Relaxed structures from a DFT study of the gas-phase oxidative addition Rh(acac)(CO) + N2H4 → Rh(acac)(NH2)2(CO); acac: acetylacetonate

They can include metastable forms and fragments. Learned potentials proposed many of the starting structures.

A free molecule (6 C, 11 H, 2 N, 3 O and 1 Rh atoms, singlet), relaxed in ωB97X-D3(BJ):
23
pbc="F F F"
Rh 1.597 0.64 -0.004
C -0.789 -2.492 -1.896
H -0.698 -2.107 -2.923
H -0.09 -3.337 -1.801
H -1.813 -2.846 -1.722
C -0.374 -1.408 -0.927
O 0.781 -0.932 -1.119
C -1.273 -1.027 0.098
H -2.24 -1.528 0.115
C -1.007 -0.13 1.142
C -2.046 0.077 2.219
H -2.953 -0.517 2.048
H -2.307 1.145 2.264
H -1.608 -0.194 3.192
O 0.058 0.554 1.307
C 3.015 0.849 -1.212
O 3.838 1.017 -1.974
N 2.46 1.761 1.308
H 3.064 2.525 1.031
H 1.787 2.117 1.98
N 0.565 1.83 -1.207
H 0.371 2.643 -0.623
H -0.337 1.361 -1.298

The reactants' complex (6 C, 11 H, 2 N, 3 O and 1 Rh atoms, singlet), relaxed in ωB97X-D3(BJ):
23
pbc="F F F"
Rh -0.93 0.989 -0.793
C 1.715 -2.374 -0.035
H 2.592 -2.01 -0.593
H 1.199 -3.106 -0.675
H 2.054 -2.871 0.884
C 0.786 -1.215 0.24
O 0.36 -0.611 -0.803
C 0.466 -0.888 1.562
H 0.912 -1.501 2.346
C -0.375 0.171 1.98
C -0.596 0.383 3.462
H -0.033 -0.329 4.08
H -0.303 1.41 3.724
H -1.671 0.284 3.679
O -0.986 0.989 1.235
C -2.072 2.407 -0.879
O -2.79 3.302 -0.952
N 0.638 0.834 -3.331
H 1.011 1.731 -3.029
H 1.106 0.158 -2.729
N -0.733 0.824 -2.845
H -1.237 1.502 -3.406
H -1.111 -0.08 -3.123
